Relaxed surfaces of Rh2WO6 (P42/mnm)

Miller indices refer to the conventional cell with roughly a = 4.6 Å, c = 9.0 Å. A slab's termination, or an adsorbate's site, needn't be the most stable one. Unless it was free, the lattice is the bulk crystal's, which may come from another functional.

A (110) slab (48 O, 16 Rh and 8 W atoms), relaxed in r2SCAN:
72
Lattice="6.5324 0 0 0 9.0931 0 0 0 27.1533" pbc="T T F"
O 0 0 7.425
O 0 3.087 7.38
O 0 6.006 7.38
W 0 4.547 8.454
O 1.995 4.547 8.543
O 4.538 4.547 8.543
O 2.012 1.38 8.618
O 4.521 1.38 8.618
Rh 0 1.488 8.627
Rh 0 7.606 8.627
O 2.012 7.713 8.618
O 4.521 7.713 8.618
Rh 3.266 3.016 8.688
Rh 3.266 6.077 8.688
W 3.266 0 8.941
O 0 3.136 9.889
O 0 5.957 9.889
O 0 0 9.978
O 3.266 0 10.74
O 3.266 3.102 10.677
O 3.266 5.991 10.677
W 0 0 11.91
O 1.276 1.432 11.941
O 5.256 1.432 11.941
Rh 0 3.033 11.866
O 1.318 4.547 11.882
W 3.266 4.547 11.94
O 5.214 4.547 11.882
Rh 0 6.06 11.866
O 1.276 7.661 11.941
O 5.256 7.661 11.941
Rh 3.266 1.558 12.024
Rh 3.266 7.535 12.024
O 3.266 0 13.297
O 3.266 3.145 13.266
O 3.266 5.948 13.266
O 0 0 13.856
O 0 3.145 13.888
O 0 5.948 13.888
Rh 0 1.558 15.129
Rh 0 7.535 15.129
W 3.266 0 15.244
O 1.99 1.432 15.212
O 4.543 1.432 15.212
W 0 4.547 15.213
O 1.99 7.661 15.212
O 4.543 7.661 15.212
Rh 3.266 3.033 15.287
O 1.948 4.547 15.272
O 4.585 4.547 15.272
Rh 3.266 6.06 15.287
O 0 0 16.414
O 0 3.102 16.476
O 0 5.991 16.476
O 3.266 0 17.176
O 3.266 3.136 17.264
O 3.266 5.957 17.264
W 0 0 18.212
O 1.254 1.38 18.535
O 5.278 1.38 18.535
Rh 3.266 1.488 18.527
Rh 0 3.016 18.465
Rh 0 6.077 18.465
Rh 3.266 7.606 18.527
O 1.254 7.713 18.535
O 5.278 7.713 18.535
O 1.272 4.547 18.61
O 5.261 4.547 18.61
W 3.266 4.547 18.7
O 3.266 0 19.728
O 3.266 3.087 19.774
O 3.266 6.006 19.774

A (110) slab (48 O, 16 Rh and 8 W atoms), relaxed in r2SCAN:
72
Lattice="6.5324 0 0 0 9.0931 0 0 0 28.4564" pbc="T T F"
O 0 0 7.345
O 3.266 3.073 8.095
O 3.266 6.02 8.095
W 0 0 9.053
W 3.266 4.547 9.119
O 1.282 4.547 9.217
O 5.25 4.547 9.217
O 1.285 1.424 9.342
O 5.247 1.424 9.342
O 1.285 7.669 9.342
O 5.247 7.669 9.342
Rh 3.266 1.513 9.409
Rh 0 3 9.387
Rh 0 6.094 9.387
Rh 3.266 7.58 9.409
O 3.266 3.139 10.612
O 3.266 5.954 10.612
O 3.266 0 10.673
O 0 0 11.317
O 0 3.118 11.304
O 0 5.975 11.304
W 3.266 0 12.621
O 1.991 1.425 12.589
O 4.542 1.425 12.589
Rh 0 1.512 12.555
Rh 3.266 3.024 12.552
O 1.952 4.547 12.585
O 4.58 4.547 12.585
Rh 3.266 6.069 12.552
Rh 0 7.581 12.555
O 1.991 7.668 12.589
O 4.542 7.668 12.589
W 0 4.547 12.655
O 0 0 13.887
O 0 3.137 13.878
O 0 5.956 13.878
O 3.266 0 14.569
O 3.266 3.137 14.578
O 3.266 5.956 14.578
W 0 0 15.835
W 3.266 4.547 15.801
O 1.276 1.425 15.868
O 5.257 1.425 15.868
Rh 3.266 1.512 15.901
Rh 0 3.024 15.904
O 1.314 4.547 15.872
O 5.219 4.547 15.872
Rh 0 6.069 15.904
Rh 3.266 7.581 15.901
O 1.276 7.668 15.868
O 5.257 7.668 15.868
O 3.266 0 17.139
O 3.266 3.118 17.152
O 3.266 5.975 17.152
O 0 0 17.783
O 0 3.139 17.844
O 0 5.954 17.844
Rh 0 1.513 19.047
Rh 0 7.58 19.047
O 1.981 1.424 19.114
O 4.551 1.424 19.114
Rh 3.266 3 19.07
Rh 3.266 6.094 19.07
O 1.981 7.669 19.114
O 4.551 7.669 19.114
O 1.984 4.547 19.24
O 4.549 4.547 19.24
W 0 4.547 19.337
W 3.266 0 19.403
O 0 3.073 20.361
O 0 6.02 20.361
O 3.266 0 21.111

A (100) slab (36 O, 12 Rh and 6 W atoms), relaxed in r2SCAN:
54
Lattice="4.6191 0 0 0 9.0931 0 0 0 28.1367" pbc="T T F"
O 1.609 3.142 7.29
O 1.609 5.951 7.29
O 1.634 0 7.377
Rh 2.325 1.503 8.32
W 2.066 4.547 8.331
Rh 2.325 7.59 8.32
O 3.233 3.177 9.134
O 3.233 5.916 9.134
O 3.241 0 9.254
O 0.906 1.436 9.678
O 0.829 4.547 9.661
O 0.906 7.657 9.678
W 0.013 0 10.617
Rh 4.559 3.018 10.591
Rh 4.559 6.076 10.591
O 3.709 1.43 11.505
O 3.632 4.547 11.51
O 3.709 7.663 11.505
O 1.386 0 11.979
O 1.36 3.124 12.019
O 1.36 5.969 12.019
Rh 2.294 1.535 12.913
W 2.265 4.547 12.92
Rh 2.294 7.558 12.913
O 3.218 0 13.826
O 3.193 3.131 13.817
O 3.193 5.962 13.817
O 0.884 1.415 14.32
O 0.908 4.547 14.311
O 0.884 7.678 14.32
W 4.574 0 15.217
Rh 4.603 3.012 15.224
Rh 4.603 6.082 15.224
O 3.67 1.423 16.118
O 3.67 7.67 16.118
O 3.695 4.547 16.157
O 1.322 0 16.626
O 1.399 3.116 16.631
O 1.399 5.977 16.631
Rh 2.25 1.529 17.545
W 2.323 4.547 17.52
Rh 2.25 7.564 17.545
O 3.138 0 18.476
O 3.216 3.11 18.458
O 3.216 5.983 18.458
O 0.931 4.547 18.882
O 0.924 1.37 19.003
O 0.924 7.723 19.003
W 4.375 0 19.806
Rh 0.015 3.044 19.817
Rh 0.015 6.049 19.817
O 3.919 1.404 20.846
O 3.943 4.547 20.759
O 3.919 7.689 20.846

A (210) slab (60 O, 20 Rh and 10 W atoms), relaxed in r2SCAN with the first 36 atoms held:
90
Lattice="9.0931 0 0 0 10.3287 0 0 0 25.6895" pbc="T T F"
O 1.419 7.049 11.304
O 4.547 7.023 11.295
O 7.674 7.049 11.304
O 0 1.446 11.501
O 3.128 1.438 11.528
O 5.965 1.438 11.528
W 0 8.263 11.709
Rh 3.017 8.263 11.709
Rh 6.076 8.263 11.709
O 0 4.751 11.916
O 3.128 4.76 11.89
O 5.965 4.76 11.89
O 1.419 9.477 12.114
O 4.547 9.503 12.122
O 7.674 9.477 12.114
Rh 1.53 1.033 12.742
W 4.547 1.033 12.742
Rh 7.564 1.033 12.742
O 1.419 2.918 13.37
O 4.547 2.891 13.361
O 7.674 2.918 13.37
O 0 7.643 13.567
O 3.128 7.635 13.593
O 5.965 7.635 13.593
W 0 4.131 13.775
Rh 3.017 4.131 13.775
Rh 6.076 4.131 13.775
O 0 0.619 13.982
O 3.128 0.628 13.956
O 5.965 0.628 13.956
O 1.419 5.345 14.179
O 7.674 5.345 14.179
O 4.547 5.372 14.188
Rh 1.53 7.23 14.807
W 4.547 7.23 14.807
Rh 7.564 7.23 14.807
O 3.151 9.385 7.424
O 5.942 9.385 7.424
O 0 9.317 7.496
Rh 1.512 9.27 8.646
Rh 7.581 9.27 8.646
W 4.547 9.534 8.563
O 4.547 0.981 9.002
O 1.386 0.908 9.05
O 7.707 0.908 9.05
O 0 5.588 9.537
O 3.097 5.589 9.487
O 5.996 5.589 9.487
Rh 2.983 2.122 9.61
Rh 6.111 2.122 9.61
W 0 1.996 9.795
O 3.179 8.896 9.831
O 5.915 8.896 9.831
O 1.373 3.302 9.936
O 4.547 3.344 9.935
O 7.72 3.302 9.936
O 0 8.962 9.908
W 4.547 5.231 10.517
Rh 1.499 5.176 10.672
Rh 7.594 5.176 10.672
O 1.386 9.089 15.544
O 4.547 9.054 15.491
O 7.708 9.089 15.544
O 0 3.49 15.601
W 0 0.07 15.685
O 3.109 3.461 15.663
O 5.984 3.461 15.663
Rh 3.014 10.307 15.839
Rh 6.079 10.307 15.839
O 3.114 6.809 16.05
O 5.979 6.809 16.05
O 0 6.879 16.034
O 1.4 1.143 16.331
O 7.694 1.143 16.331
O 4.547 1.143 16.354
Rh 1.483 3.097 16.895
Rh 7.61 3.097 16.895
W 4.547 2.993 17.02
O 4.547 4.919 17.47
O 1.36 4.955 17.542
O 7.733 4.955 17.542
W 0 6.343 17.776
Rh 3.04 6.124 17.877
Rh 6.054 6.124 17.877
O 0 2.678 18.021
O 3.095 2.71 18.067
O 5.998 2.71 18.067
O 4.547 7.149 18.435
O 1.402 7.221 18.507
O 7.691 7.221 18.507

A (211) slab (72 O, 24 Rh and 12 W atoms), relaxed in r2SCAN:
108
Lattice="10.1991 0 0 4.184 9.4433 0 0 0 27.8083" pbc="T T F"
O 6.354 7.775 7.498
O 8.852 1.784 7.825
O 9.085 6.817 7.93
O 6.86 5.177 8.209
Rh 7.774 3.465 8.333
Rh 4.604 8.189 8.398
W 7.434 6.872 8.634
O 0.901 0.604 8.672
O 9.604 4.063 8.737
O 11.755 5.559 8.771
W 10.103 2.227 9.052
O 13.049 8.441 9.226
O 1.704 2.839 9.339
O 4.225 4.215 9.346
O 7.872 8.786 9.402
Rh 2.695 1.045 9.524
Rh 10.011 5.846 9.506
O 5.446 7.135 9.703
O 6.76 2.956 10.026
O 4.488 1.629 10.139
Rh 2.383 4.573 10.17
O 8.119 6.202 10.331
O 10.616 7.577 10.26
Rh 9.564 9.292 10.29
O 9.54 1.834 10.72
W 5.044 3.46 10.756
O 2.915 6.317 10.939
W 12.377 8.079 10.871
O 7.22 0.321 11.012
O 10.803 4.866 11.049
O 2.168 0.647 11.359
O 5.756 5.14 11.433
Rh 4.79 6.924 11.523
Rh 7.72 2.142 11.614
O 3.443 3.623 11.745
O 13.998 8.704 11.705
O 8.867 8.984 12.044
O 8.494 3.899 12.161
Rh 7.539 5.735 12.164
O 6.574 7.507 12.242
Rh 10.545 1.004 12.29
O 5.932 2.525 12.362
O 11.687 7.713 12.742
O 11.088 2.852 12.831
W 10.146 4.554 12.854
O 9.376 6.279 12.935
W 7.159 9.255 12.929
O 8.761 1.324 13.153
O 4.257 6.475 13.446
O 3.607 1.537 13.521
Rh 2.701 3.324 13.582
O 11.856 5.065 13.58
Rh 9.916 8.084 13.553
O 1.311 0.093 13.81
O 6.797 5.353 13.998
O 6.45 0.381 14.228
Rh 5.406 2.121 14.226
O 4.501 3.909 14.288
Rh 12.575 6.805 14.255
O 8.034 8.414 14.362
O 9.545 4.122 14.655
W 5.133 5.634 14.88
O 13.114 8.61 14.873
W 8.16 0.892 14.955
O 7.218 2.594 14.977
O 10.803 7.176 15.067
O 2.175 2.921 15.446
Rh 7.761 4.442 15.518
O 9.812 1.546 15.647
O 5.717 7.382 15.566
Rh 4.752 9.154 15.644
O 3.424 5.905 15.765
O 4.665 1.822 16.063
O 8.492 6.185 16.104
Rh 10.586 3.304 16.194
Rh 7.501 7.965 16.285
O 2.352 0.306 16.375
O 5.939 4.799 16.449
O 7.503 0.58 16.759
O 11.086 5.125 16.796
W 10.114 6.81 16.937
O 9.376 8.572 16.87
W 3.063 1.986 17.053
O 8.767 3.612 17.088
Rh 2.727 5.597 17.519
O 11.875 7.312 17.549
O 4.173 8.688 17.478
Rh 5.725 0.873 17.638
O 3.619 3.816 17.669
O 1.347 2.49 17.783
O 6.845 7.754 18.105
Rh 5.412 4.401 18.284
Rh 12.479 9.043 18.303
O 4.42 6.103 18.406
O 3.883 1.23 18.462
O 6.403 2.606 18.47
O 9.441 6.448 18.582
W 8.204 3.219 18.757
O 10.735 9.33 19.037
O 8.702 1.383 19.072
O 7.206 4.842 19.136
W 4.858 8.017 19.174
Rh 7.687 6.7 19.41
Rh 10.533 1.981 19.476
O 1.247 0.269 19.599
O 13.405 8.072 19.878
O 9.455 3.662 19.983
O 5.937 7.114 20.31
